Relaxed crystal structures

MgBe3Se4 (P-43m), relaxed in r2SCAN:
{"group": "P-43m", "cell": {"a": 5.371}, "sites": [["Mg", "1a", 0, 0, 0], ["Be", "3c", 0, 0.5, 0.5], ["Se", "4e", 0.2667, 0.2667, 0.2667]]}

CdBe3Se4 (P-43m), relaxed in r2SCAN:
{"group": "P-43m", "cell": {"a": 5.421}, "sites": [["Cd", "1a", 0, 0, 0], ["Be", "3c", 0, 0.5, 0.5], ["Se", "4e", 0.2719, 0.2719, 0.2719]]}

CdSe (F-43m), relaxed in r2SCAN:
{"group": "F-43m", "cell": {"a": 6.134}, "sites": [["Cd", "4a", 0, 0, 0], ["Se", "4c", 0.25, 0.25, 0.25]]}

Be3CoSe4 (P-43m), relaxed in r2SCAN:
{"group": "P-43m", "cell": {"a": 5.275}, "sites": [["Co", "1a", 0, 0, 0], ["Be", "3c", 0, 0.5, 0.5], ["Se", "4e", 0.26, 0.26, 0.26]]}

ZnBe3Se4 (I-42m), relaxed in r2SCAN:
{"group": "I-42m", "cell": {"a": 5.295, "c": 10.545}, "sites": [["Zn", "2a", 0, 0, 0], ["Be", "2b", 0, 0, 0.5], ["Be", "4d", 0, 0.5, 0.25], ["Se", "8i", 0.2653, 0.2653, 0.1311]]}

MgBe3Se4 (I-42m), relaxed in r2SCAN:
{"group": "I-42m", "cell": {"a": 5.383, "c": 10.638}, "sites": [["Mg", "2a", 0, 0, 0], ["Be", "2b", 0, 0, 0.5], ["Be", "4d", 0, 0.5, 0.25], ["Se", "8i", 0.272, 0.272, 0.1338]]}

ZnBe3Se4 (P63mc), relaxed in r2SCAN:
{"group": "P6_3mc", "cell": {"a": 7.462, "c": 6.146}, "sites": [["Zn", "2b", "1/3", "2/3", 0], ["Be", "6c", 0.8363, 0.1637, -0.0048], ["Se", "2b", "1/3", "2/3", 0.3948], ["Se", "6c", 0.8417, 0.1583, 0.3614]]}

Be3MnSe4 (I-42m), relaxed in r2SCAN:
{"group": "I-42m", "cell": {"a": 5.36, "c": 10.62}, "sites": [["Mn", "2a", 0, 0, 0], ["Be", "2b", 0, 0, 0.5], ["Be", "4d", 0, 0.5, 0.25], ["Se", "8i", 0.2705, 0.2705, 0.1332]]}

Be3CoSe4 (I-42m), relaxed in r2SCAN:
{"group": "I-42m", "cell": {"a": 5.275, "c": 10.516}, "sites": [["Co", "2a", 0, 0, 0], ["Be", "2b", 0, 0, 0.5], ["Be", "4d", 0, 0.5, 0.25], ["Se", "8i", 0.2628, 0.2628, 0.1301]]}
